Relaxed structures from a DFT study of these cases:
- HfCl4 adsorbed on α-cristobalite SiO2(101) with 4.9 NH2 per nm²
- the reaction N-H* + HfCl4 → N-HfCl3* + HCl on α-cristobalite SiO2(101) with 4.9 NH2 per nm²

They can include metastable forms and reference structures, such as a clean host or a free molecule. Learned potentials proposed many of the starting structures, and made any amorphous part.

A slab (H24N8O56Si32), relaxed in r2SCAN+rVV10 with the first 40 atoms held:
120
Lattice="12.8567 0 0 -2.0524 12.6918 0 0 0 27.5" pbc="T T F"
H 7.08 2.814 6
H 3.353 5.987 6
H -0.375 9.16 6
H 8.755 12.333 6
H 1.73 0.184 6.474
H 10.859 3.357 6.474
H 7.132 6.53 6.474
H 3.405 9.703 6.474
O 5.86 1.102 7.332
O 2.133 4.275 7.332
O 11.262 7.448 7.332
O 7.535 10.621 7.332
Si 6.589 2.542 7.355
Si 2.862 5.715 7.355
Si -0.866 8.888 7.355
Si 8.264 12.061 7.355
Si 2.254 0.295 7.843
O 9.267 0.518 7.773
Si 11.383 3.467 7.843
O 5.539 3.691 7.773
Si 7.656 6.64 7.843
O 1.812 6.864 7.773
Si 3.929 9.813 7.843
O 10.941 10.037 7.773
O 0 2.816 7.898
O 9.129 5.989 7.898
O 5.402 9.162 7.898
O 1.675 12.335 7.898
Si 5.232 0.017 8.345
O 2.383 1.84 8.29
Si 1.505 3.19 8.345
O 11.512 5.013 8.29
Si 10.634 6.363 8.345
O 7.785 8.186 8.29
Si 6.907 9.536 8.345
O 4.058 11.358 8.29
O 7.806 2.577 8.414
O 4.078 5.75 8.414
O 0.351 8.923 8.414
O 9.481 12.096 8.414
Si 5.376 4.895 8.845
Si 10.776 11.236 8.845
Si 9.106 1.719 8.854
O 10.409 2.674 8.865
O 6.681 5.846 8.865
Si 1.648 8.065 8.851
O 2.953 9.021 8.864
O -0.774 12.188 8.866
O 5.253 0.642 9.835
O 1.549 3.811 9.835
O 10.67 7 9.823
O 6.945 10.172 9.825
O 5.164 4.325 10.338
O 1.447 7.497 10.348
O 10.543 10.638 10.325
O 8.928 1.156 10.361
Si 4.662 0.388 11.31
O 0.205 2.141 11.33
Si 0.936 3.584 11.31
O 9.289 5.365 11.338
Si 10.071 6.782 11.3
O 5.55 8.535 11.326
Si 6.343 9.943 11.298
O 1.83 11.664 11.33
O -0.081 4.784 11.647
O 9.047 7.986 11.631
O 5.329 11.152 11.64
O 3.642 1.577 11.705
Si 5.739 4.512 11.836
Si -1.716 10.816 11.814
Si 9.468 1.344 11.877
Si 2.009 7.642 11.858
O -0.249 10.149 11.899
O 7.206 3.856 11.952
O 3.488 7.008 11.969
O 10.941 0.707 12.056
O -1.567 12.378 12.196
O 9.561 2.895 12.312
O 5.864 6.063 12.275
O 2.128 9.197 12.31
O 5.85 0.418 12.405
Si 12.485 1.055 12.386
O 2.126 3.617 12.417
Si 8.716 4.275 12.388
O 11.27 6.822 12.379
Si 5.002 7.432 12.377
O 7.533 9.963 12.391
Si 1.252 10.554 12.358
Si 3.442 2.757 12.793
O 4.73 3.739 12.838
Si -0.309 5.914 12.806
Si 8.849 9.103 12.794
Si 5.124 12.265 12.803
O 8.467 0.549 12.876
O 1.018 6.853 12.857
O 10.154 10.067 12.858
N 8.883 4.94 13.947
N 5.205 8.084 13.942
N 1.374 11.201 13.944
N -0.215 1.677 13.968
H 8.696 5.932 14.068
H 5.009 9.074 14.066
H 0.861 12.064 14.093
H 0.73 1.678 14.338
N 3.163 2.026 14.326
N -0.649 5.263 14.335
N 8.6 8.366 14.307
N 4.874 11.527 14.319
H 11.212 5.095 14.457
H 3.913 1.416 14.631
H -0.159 4.411 14.573
H 7.638 8.29 14.613
H 3.912 11.451 14.624
H 11.997 1.333 14.664
H 8.538 4.419 14.739
H 4.838 7.561 14.724
H 1.147 10.558 14.691
H 2.963 2.672 15.08
H 9.233 8.543 15.07
H 5.499 11.721 15.084

A slab (Cl3H23HfN8O56Si32), relaxed in r2SCAN+rVV10 with the first 40 atoms held:
123
Lattice="12.8567 0 0 -2.0524 12.6918 0 0 0 27.5" pbc="T T F"
H 7.08 2.814 6
H 3.353 5.987 6
H -0.375 9.16 6
H 8.755 12.333 6
H 1.73 0.184 6.474
H 10.859 3.357 6.474
H 7.132 6.53 6.474
H 3.405 9.703 6.474
O 5.86 1.102 7.332
O 2.133 4.275 7.332
O 11.262 7.448 7.332
O 7.535 10.621 7.332
Si 6.589 2.542 7.355
Si 2.862 5.715 7.355
Si -0.866 8.888 7.355
Si 8.264 12.061 7.355
Si 2.254 0.295 7.843
O 9.267 0.518 7.773
Si 11.383 3.467 7.843
O 5.539 3.691 7.773
Si 7.656 6.64 7.843
O 1.812 6.864 7.773
Si 3.929 9.813 7.843
O 10.941 10.037 7.773
O 0 2.816 7.898
O 9.129 5.989 7.898
O 5.402 9.162 7.898
O 1.675 12.335 7.898
Si 5.232 0.017 8.345
O 2.383 1.84 8.29
Si 1.505 3.19 8.345
O 11.512 5.013 8.29
Si 10.634 6.363 8.345
O 7.785 8.186 8.29
Si 6.907 9.536 8.345
O 4.058 11.358 8.29
O 7.806 2.577 8.414
O 4.078 5.75 8.414
O 0.351 8.923 8.414
O 9.481 12.096 8.414
Si 5.379 4.893 8.848
Si 10.777 11.24 8.843
Si 9.104 1.718 8.852
O 10.409 2.672 8.864
O 6.68 5.85 8.863
Si 1.65 8.067 8.851
O 2.953 9.021 8.864
O -0.773 12.19 8.865
O 5.24 0.633 9.839
O 1.521 3.822 9.835
O 10.699 7.004 9.82
O 6.936 10.146 9.84
O 8.905 1.138 10.346
O 5.197 4.305 10.338
O 10.538 10.664 10.329
O 1.456 7.497 10.35
O 9.252 5.31 11.212
Si 10.001 6.733 11.237
Si 4.649 0.402 11.321
O 0.201 2.108 11.306
Si 0.911 3.558 11.304
O 5.459 8.57 11.344
Si 6.314 9.942 11.313
O 1.802 11.687 11.364
O 8.976 7.936 11.551
O 3.64 1.607 11.699
O -0.156 4.731 11.661
O 5.353 11.19 11.651
Si -1.735 10.828 11.826
Si 9.451 1.353 11.856
Si 5.73 4.523 11.852
Si 1.984 7.666 11.872
O -0.271 10.163 11.903
O 10.915 0.691 12.023
O 7.19 3.871 12.056
O 3.445 7.016 12.055
O 9.584 2.914 12.228
O 5.844 6.087 12.229
O 2.094 9.214 12.322
O -1.61 12.376 12.27
O 5.839 0.429 12.412
Si 12.444 1.063 12.388
O 2.089 3.624 12.414
Si 8.73 4.289 12.372
O 11.14 6.745 12.398
Si 4.979 7.442 12.408
O 7.51 9.904 12.412
Si 1.221 10.576 12.392
Si -0.358 5.915 12.744
Si 8.847 9.046 12.72
Si 3.418 2.774 12.8
O 4.686 3.781 12.837
O 0.925 6.88 12.824
O 10.117 10.032 12.816
Si 5.122 12.294 12.822
O 8.45 0.6 12.88
N 12.532 1.79 13.932
N 8.948 5.015 13.889
N 5.283 8.048 13.963
N 1.331 11.197 13.98
H 0.838 12.068 14.139
N 8.739 8.178 14.228
H 5.102 9.025 14.167
H 0.605 1.835 14.336
N 3.129 2.042 14.322
H 11.992 4.223 14.276
N -0.758 5.239 14.294
H 7.782 7.834 14.345
N 4.9 11.555 14.336
H 3.87 1.43 14.643
H 11.876 1.475 14.635
H 8.328 4.561 14.566
H 3.944 11.437 14.648
H 1.085 10.549 14.719
H 5.131 7.473 14.778
H -0.114 5.458 15.046
H 8.902 8.793 15.023
H 2.903 2.675 15.08
H 5.514 11.786 15.101
Hf 10.023 6.221 15.172
Cl -1.246 8.039 15.466
Cl 8.235 6.68 16.727
Cl 10.706 4.603 16.818

A slab (Cl4H24HfN8O56Si32), relaxed in r2SCAN+rVV10 with the first 40 atoms held:
125
Lattice="12.8567 0 0 -2.0524 12.6918 0 0 0 27.5" pbc="T T F"
H 7.08 2.814 6
H 3.353 5.987 6
H -0.375 9.16 6
H 8.755 12.333 6
H 1.73 0.184 6.474
H 10.859 3.357 6.474
H 7.132 6.53 6.474
H 3.405 9.703 6.474
O 5.86 1.102 7.332
O 2.133 4.275 7.332
O 11.262 7.448 7.332
O 7.535 10.621 7.332
Si 6.589 2.542 7.355
Si 2.862 5.715 7.355
Si -0.866 8.888 7.355
Si 8.264 12.061 7.355
Si 2.254 0.295 7.843
O 9.267 0.518 7.773
Si 11.383 3.467 7.843
O 5.539 3.691 7.773
Si 7.656 6.64 7.843
O 1.812 6.864 7.773
Si 3.929 9.813 7.843
O 10.941 10.037 7.773
O 0 2.816 7.898
O 9.129 5.989 7.898
O 5.402 9.162 7.898
O 1.675 12.335 7.898
Si 5.232 0.017 8.345
O 2.383 1.84 8.29
Si 1.505 3.19 8.345
O 11.512 5.013 8.29
Si 10.634 6.363 8.345
O 7.785 8.186 8.29
Si 6.907 9.536 8.345
O 4.058 11.358 8.29
O 7.806 2.577 8.414
O 4.078 5.75 8.414
O 0.351 8.923 8.414
O 9.481 12.096 8.414
Si 5.377 4.893 8.848
Si 10.775 11.238 8.847
Si 9.106 1.719 8.855
O 10.408 2.677 8.864
O 6.682 5.846 8.865
Si 1.647 8.065 8.854
O 2.954 9.015 8.868
O -0.775 12.189 8.864
O 5.258 0.648 9.831
O 1.554 3.829 9.826
O 10.666 7.013 9.816
O 6.945 10.165 9.827
O 5.171 4.315 10.338
O 10.534 10.657 10.329
O 8.937 1.158 10.362
O 1.441 7.509 10.372
Si 4.659 0.386 11.304
O 0.204 2.134 11.295
Si 0.975 3.549 11.298
O 9.279 5.366 11.313
Si 10.037 6.789 11.277
O 5.542 8.537 11.333
Si 6.337 9.946 11.302
O 1.809 11.672 11.291
O 9.044 7.994 11.639
O 5.333 11.164 11.629
O 3.639 1.573 11.698
O -0.044 4.764 11.661
Si 5.74 4.502 11.841
Si -1.73 10.827 11.823
Si 9.466 1.347 11.882
Si 2.044 7.714 11.86
O -0.262 10.159 11.88
O 7.214 3.861 11.968
O 3.488 7.04 12
O 10.943 0.72 12.072
O -1.575 12.387 12.226
O 9.574 2.904 12.304
O 5.858 6.057 12.257
O 11.271 6.797 12.336
O 2.127 9.252 12.316
O 5.842 0.406 12.401
Si 12.488 1.073 12.386
O 2.146 3.596 12.401
Si 8.725 4.281 12.386
Si 5.023 7.435 12.402
O 7.522 9.963 12.398
Si 1.225 10.603 12.36
Si -0.289 5.947 12.707
Si 3.459 2.734 12.815
O 4.745 3.716 12.837
Si 8.835 9.109 12.816
Si 5.119 12.264 12.809
O 8.458 0.559 12.872
O 1.019 6.927 12.909
O 10.133 10.079 12.852
N -0.185 1.782 13.935
N 8.952 4.966 13.932
N 1.327 11.274 13.924
H 8.713 5.949 14.049
N 5.261 8.059 13.964
H 5.037 9.042 14.101
H 0.718 12.066 14.096
H 0.777 1.791 14.27
N 3.16 1.991 14.326
N 8.59 8.362 14.316
N 4.883 11.527 14.318
H -0.143 4.381 14.438
N -0.445 5.354 14.353
H 3.827 1.27 14.579
H 11.433 5.384 14.647
H 7.633 8.286 14.638
H 3.935 11.409 14.649
H 12.075 1.417 14.665
H 8.629 4.443 14.734
H 4.866 7.529 14.73
H 1.246 10.616 14.69
H 3.065 2.632 15.104
Cl 2.693 5.266 15.129
Cl -0.869 8.378 15.089
H 9.261 8.47 15.06
H 5.539 11.649 15.07
Hf 0.942 6.864 15.479
Cl 2.477 8.644 15.806
Cl 0.338 6.181 17.609
